Relaxed structures from a DFT study of interstitial H in HfO2 (P21/c)

They can include metastable forms, forms that only their symmetry keeps from distorting, and reference structures, such as a clean host or a free molecule. Many lattices were held, and may come from another functional. Learned potentials proposed many of the starting structures, and made any amorphous part.

A supercell with the defect (1 H, 32 Hf and 64 O atoms, charge +1), relaxed in r2SCAN:
97
Lattice="1.7293 0 -10.4475 9.3624 0 5.2101 -5.1136 -10.3633 0.0068" pbc="T T T"
O -1.34 -8.623 -9.625
Hf 0.417 -2.377 -9.35
Hf -2.491 -10.157 -8.916
O -0.774 -6.038 -8.655
O 4.345 -0.864 -8.662
O 1.02 -9.048 -7.932
O 1.064 -3.857 -7.936
O 1.528 -6.543 -7.73
O 1.545 -1.346 -7.724
O -1.767 -9.526 -7.009
O 3.349 -4.393 -6.975
Hf -0.039 -5.394 -6.755
Hf 5.155 -5.311 -6.795
Hf 5.064 -0.255 -6.758
H 4.344 -7.826 -6.674
Hf 2.027 -8.039 -6.312
Hf 2.179 -2.824 -6.301
Hf 7.32 -2.786 -6.309
O 3.975 -7.06 -6.19
O 3.917 -1.771 -6.055
O -1.181 -6.929 -6.036
O 0.569 -9.134 -5.321
O 5.709 -9.094 -5.343
O 0.61 -3.942 -5.324
O 5.746 -3.905 -5.343
O 1.125 -6.456 -5.123
O 6.163 -6.426 -5.136
O 1.114 -1.265 -5.113
O 6.223 -1.252 -5.122
O -2.199 -8.616 -4.386
O 2.907 -8.619 -4.433
O 2.914 -3.438 -4.398
O 8.048 -3.448 -4.412
Hf -0.471 -7.552 -4.114
Hf 4.669 -7.593 -4.087
Hf -0.459 -2.375 -4.132
Hf 4.649 -2.371 -4.137
Hf 1.762 -10.152 -3.687
Hf -3.364 -10.148 -3.688
Hf 1.753 -4.967 -3.7
Hf 6.866 -4.962 -3.714
O 3.504 -6.034 -3.5
O -1.622 -6.026 -3.426
O 8.602 -0.859 -3.433
O 3.486 -0.844 -3.44
O 0.187 -9.023 -2.71
O 5.296 -9.035 -2.721
O 0.187 -3.84 -2.713
O 5.298 -3.848 -2.735
O 0.679 -6.512 -2.503
O 5.796 -6.532 -2.512
O 0.677 -1.33 -2.499
O 5.789 -1.336 -2.51
O -2.629 -9.506 -1.787
O 2.499 -9.505 -1.799
O 2.497 -4.335 -1.805
O 7.598 -4.33 -1.807
Hf -0.887 -5.384 -1.52
Hf 4.232 -5.39 -1.545
Hf 4.224 -0.211 -1.532
Hf 9.336 -0.229 -1.53
Hf 1.325 -7.987 -1.089
Hf 6.449 -7.994 -1.085
Hf 1.328 -2.813 -1.085
Hf 6.436 -2.804 -1.096
O 3.066 -6.919 -0.85
O -2.064 -6.905 -0.812
O 3.055 -1.736 -0.824
O 8.165 -1.736 -0.822
O -0.251 -9.104 -0.099
O 4.873 -9.115 -0.113
O -0.244 -3.922 -0.103
O 4.866 -3.926 -0.12
O 0.248 -6.433 0.11
O 5.372 -6.429 0.088
O 0.252 -1.251 0.106
O 5.364 -1.247 0.097
O 2.069 -8.624 0.805
O 2.063 -3.452 0.825
O 7.174 -3.443 0.804
Hf 3.807 -7.548 1.049
Hf -1.331 -7.554 1.079
Hf 3.795 -2.368 1.065
Hf 0.895 -10.139 1.521
Hf 0.899 -4.979 1.526
Hf 6.02 -4.962 1.507
O 2.643 -6.031 1.781
O 7.727 -0.858 1.796
O 4.416 -9.006 2.504
O 4.432 -3.845 2.497
O 4.943 -6.509 2.708
O 4.931 -1.337 2.709
O 1.639 -9.451 3.417
O 6.741 -4.314 3.416
Hf 8.477 -0.228 3.685
Hf 5.583 -7.984 4.128
O 7.301 -1.714 4.412

A supercell with the defect (1 H, 32 Hf and 64 O atoms, charge +1), relaxed in HSE06:
97
Lattice="1.7293 0 -10.4475 9.3624 0 5.2101 -5.1136 -10.3633 0.0068" pbc="T T T"
O -1.328 -8.642 -9.645
Hf 0.413 -2.376 -9.349
Hf -2.486 -10.156 -8.916
O -0.786 -6.057 -8.636
O 4.333 -0.883 -8.643
O 1.032 -9.049 -7.938
O 1.075 -3.86 -7.944
O 1.516 -6.542 -7.721
O 1.534 -1.344 -7.715
O -1.755 -9.509 -7.027
O 3.362 -4.373 -6.997
Hf -0.043 -5.395 -6.756
Hf 5.156 -5.309 -6.8
Hf 5.059 -0.257 -6.757
H 4.335 -7.814 -6.661
Hf 2.028 -8.041 -6.312
Hf 2.182 -2.826 -6.301
Hf 7.326 -2.785 -6.308
O 3.968 -7.05 -6.178
O -1.194 -6.909 -6.016
O 3.904 -1.752 -6.034
O 5.719 -9.09 -5.352
O 5.758 -3.903 -5.353
O 0.578 -9.133 -5.329
O 0.621 -3.942 -5.332
O 1.116 -6.461 -5.116
O 6.152 -6.425 -5.128
O 1.102 -1.267 -5.104
O 6.212 -1.255 -5.113
O -2.187 -8.633 -4.404
O 2.916 -8.636 -4.449
O 2.926 -3.458 -4.417
O 8.061 -3.466 -4.432
Hf -0.476 -7.552 -4.113
Hf 4.666 -7.594 -4.086
Hf -0.464 -2.373 -4.131
Hf 4.645 -2.37 -4.137
Hf 1.767 -10.152 -3.686
Hf -3.359 -10.147 -3.687
Hf 1.757 -4.967 -3.7
Hf 6.871 -4.96 -3.715
O 3.494 -6.051 -3.483
O -1.634 -6.045 -3.406
O 3.474 -0.863 -3.42
O 8.589 -0.879 -3.413
O 0.198 -9.026 -2.717
O 5.307 -9.037 -2.731
O 5.309 -3.851 -2.744
O 0.197 -3.842 -2.721
O 0.668 -6.51 -2.495
O 5.784 -6.532 -2.505
O 0.666 -1.328 -2.491
O 5.778 -1.334 -2.502
O -2.616 -9.488 -1.805
O 2.51 -9.488 -1.817
O 2.507 -4.318 -1.822
O 7.611 -4.31 -1.828
Hf -0.891 -5.384 -1.519
Hf 4.228 -5.391 -1.547
Hf 4.22 -0.212 -1.531
Hf 9.332 -0.23 -1.529
Hf 1.329 -7.989 -1.089
Hf 6.453 -7.995 -1.085
Hf 1.331 -2.813 -1.086
Hf 6.441 -2.804 -1.097
O -2.077 -6.886 -0.791
O 3.056 -6.903 -0.834
O 3.043 -1.718 -0.805
O 8.152 -1.716 -0.801
O -0.24 -9.101 -0.106
O 4.884 -9.113 -0.121
O -0.233 -3.92 -0.111
O 4.877 -3.924 -0.129
O 0.237 -6.435 0.119
O 5.361 -6.431 0.095
O 0.24 -1.251 0.115
O 5.352 -1.248 0.106
O 2.081 -8.643 0.786
O 2.074 -3.469 0.805
O 7.187 -3.463 0.784
Hf 3.803 -7.548 1.048
Hf -1.336 -7.552 1.079
Hf 3.79 -2.368 1.064
Hf 0.9 -10.138 1.521
Hf 0.905 -4.978 1.525
Hf 6.025 -4.963 1.505
O 2.634 -6.047 1.795
O 7.714 -0.877 1.816
O 4.429 -9.008 2.496
O 4.441 -3.851 2.488
O 4.935 -6.507 2.714
O 4.919 -1.337 2.717
O 1.65 -9.433 3.399
O 6.752 -4.296 3.396
Hf 8.472 -0.227 3.686
Hf 5.587 -7.985 4.127
O 7.289 -1.694 4.433

A supercell with the defect (1 H, 32 Hf and 64 O atoms, charge +1), relaxed in PBEsol:
97
Lattice="1.7293 0 -10.4475 9.3624 0 5.2101 -5.1136 -10.3633 0.0068" pbc="T T T"
O -1.336 -8.623 -9.627
Hf 0.419 -2.371 -9.35
Hf -2.493 -10.151 -8.916
O -0.776 -6.038 -8.653
O 4.343 -0.865 -8.66
O 1.023 -9.048 -7.93
O 1.064 -3.856 -7.935
O 1.527 -6.542 -7.732
O 1.545 -1.346 -7.725
O -1.764 -9.525 -7.011
O 3.35 -4.393 -6.978
Hf -0.038 -5.397 -6.755
Hf 5.155 -5.321 -6.795
Hf 5.066 -0.26 -6.757
H 4.321 -7.876 -6.669
Hf 2.022 -8.037 -6.312
Hf 2.176 -2.829 -6.302
Hf 7.317 -2.792 -6.309
O 3.979 -7.069 -6.189
O 3.914 -1.771 -6.053
O -1.183 -6.928 -6.034
O 0.569 -9.136 -5.318
O 5.712 -9.096 -5.341
O 0.61 -3.943 -5.323
O 5.745 -3.907 -5.342
O 1.124 -6.454 -5.124
O 6.164 -6.425 -5.137
O 1.113 -1.264 -5.114
O 6.222 -1.252 -5.123
O -2.197 -8.616 -4.388
O 2.908 -8.619 -4.435
O 2.917 -3.44 -4.4
O 8.051 -3.448 -4.415
Hf 4.671 -7.588 -4.089
Hf -0.47 -7.547 -4.113
Hf -0.457 -2.369 -4.131
Hf 4.652 -2.366 -4.137
Hf -3.365 -10.142 -3.689
Hf 1.76 -10.146 -3.688
Hf 1.751 -4.962 -3.7
Hf 6.864 -4.956 -3.715
O 3.501 -6.035 -3.496
O -1.625 -6.026 -3.424
O 8.599 -0.86 -3.43
O 3.484 -0.845 -3.437
O 0.188 -9.022 -2.709
O 5.298 -9.033 -2.72
O 0.187 -3.839 -2.712
O 5.299 -3.847 -2.733
O 0.678 -6.512 -2.505
O 5.796 -6.531 -2.514
O 0.677 -1.331 -2.501
O 5.789 -1.336 -2.512
O -2.625 -9.505 -1.789
O 2.501 -9.504 -1.801
O 2.499 -4.334 -1.807
O 7.6 -4.328 -1.81
Hf -0.885 -5.388 -1.519
Hf 4.235 -5.396 -1.545
Hf 4.227 -0.216 -1.532
Hf 9.338 -0.233 -1.53
Hf 1.324 -7.991 -1.09
Hf 6.446 -7.999 -1.086
Hf 1.327 -2.817 -1.086
Hf 6.433 -2.808 -1.097
O -2.067 -6.903 -0.809
O 3.063 -6.917 -0.848
O 3.053 -1.734 -0.822
O 8.162 -1.734 -0.819
O -0.25 -9.103 -0.097
O 4.874 -9.115 -0.112
O -0.243 -3.922 -0.101
O 4.866 -3.926 -0.118
O 0.247 -6.432 0.109
O 5.372 -6.428 0.086
O 0.251 -1.25 0.105
O 5.364 -1.244 0.096
O 2.073 -8.625 0.802
O 2.066 -3.452 0.822
O 7.176 -3.443 0.802
Hf -1.329 -7.548 1.079
Hf 3.81 -7.543 1.05
Hf 3.798 -2.363 1.066
Hf 0.894 -10.132 1.52
Hf 0.897 -4.973 1.525
Hf 6.017 -4.957 1.506
O 2.64 -6.03 1.781
O 7.723 -0.859 1.8
O 4.419 -9.005 2.505
O 4.432 -3.844 2.499
O 4.943 -6.511 2.705
O 4.932 -1.336 2.708
O 1.652 -9.435 3.412
O 6.744 -4.313 3.414
Hf 8.481 -0.233 3.686
Hf 5.581 -7.989 4.127
O 7.296 -1.709 4.415

A supercell with the defect (1 H, 32 Hf and 64 O atoms, charge +1), relaxed in RPBE:
97
Lattice="1.7293 0 -10.4475 9.3624 0 5.2101 -5.1136 -10.3633 0.0068" pbc="T T T"
O -1.367 -8.582 -9.587
Hf 0.42 -2.377 -9.35
Hf -2.496 -10.155 -8.915
O -0.748 -5.999 -8.692
O 4.369 -0.824 -8.698
O 1.002 -9.044 -7.924
O 1.049 -3.852 -7.925
O 1.543 -6.547 -7.741
O 1.561 -1.35 -7.733
O -1.793 -9.566 -6.97
O 3.321 -4.437 -6.935
Hf -0.036 -5.394 -6.755
Hf 5.152 -5.313 -6.794
Hf 5.066 -0.255 -6.758
H 4.357 -7.872 -6.694
Hf 2.022 -8.036 -6.31
Hf 2.176 -2.825 -6.3
Hf 7.315 -2.787 -6.308
O 3.99 -7.088 -6.226
O -1.155 -6.97 -6.074
O 3.944 -1.814 -6.094
O 0.555 -9.139 -5.309
O 5.695 -9.102 -5.331
O 0.595 -3.946 -5.314
O 5.73 -3.91 -5.331
O 1.137 -6.448 -5.131
O 6.175 -6.424 -5.148
O 1.13 -1.26 -5.123
O 6.238 -1.247 -5.132
O 2.887 -8.584 -4.401
O 2.89 -3.4 -4.36
O 8.023 -3.409 -4.375
O -2.225 -8.575 -4.348
Hf -0.469 -7.551 -4.114
Hf 4.67 -7.591 -4.089
Hf -0.455 -2.375 -4.133
Hf 4.653 -2.37 -4.138
Hf 1.76 -10.151 -3.686
Hf -3.367 -10.147 -3.687
Hf 1.752 -4.967 -3.699
Hf 6.862 -4.962 -3.713
O -1.597 -5.986 -3.464
O 3.527 -5.998 -3.534
O 3.51 -0.804 -3.478
O 8.628 -0.82 -3.47
O 0.173 -9.017 -2.7
O 5.281 -9.029 -2.708
O 0.172 -3.835 -2.702
O 5.284 -3.842 -2.725
O 0.694 -6.516 -2.512
O 5.812 -6.534 -2.522
O 0.693 -1.335 -2.509
O 5.804 -1.339 -2.521
O -2.654 -9.545 -1.75
O 2.474 -9.543 -1.762
O 2.474 -4.371 -1.768
O 7.572 -4.37 -1.769
Hf -0.884 -5.384 -1.52
Hf 4.236 -5.39 -1.546
Hf 4.227 -0.21 -1.533
Hf 9.34 -0.23 -1.531
Hf 1.323 -7.986 -1.087
Hf 6.445 -7.994 -1.084
Hf 1.325 -2.813 -1.083
Hf 6.432 -2.803 -1.095
O 3.091 -6.957 -0.888
O 3.079 -1.772 -0.861
O 8.191 -1.776 -0.86
O -2.039 -6.944 -0.849
O -0.266 -9.108 -0.089
O 4.858 -9.12 -0.102
O -0.259 -3.927 -0.091
O 4.85 -3.931 -0.109
O 0.263 -6.429 0.1
O 5.387 -6.423 0.077
O 0.267 -1.247 0.096
O 5.379 -1.241 0.086
O 2.046 -8.585 0.842
O 7.148 -3.403 0.842
O 2.039 -3.414 0.863
Hf 3.812 -7.546 1.048
Hf -1.329 -7.554 1.079
Hf 3.798 -2.366 1.064
Hf 0.892 -10.138 1.521
Hf 0.895 -4.979 1.528
Hf 6.015 -4.961 1.509
O 2.667 -5.99 1.742
O 7.752 -0.821 1.758
O 4.399 -8.999 2.516
O 4.419 -3.835 2.507
O 4.956 -6.514 2.697
O 4.948 -1.338 2.699
O 1.618 -9.485 3.451
O 6.715 -4.354 3.454
Hf 8.482 -0.231 3.684
Hf 5.579 -7.983 4.13
O 7.325 -1.753 4.375
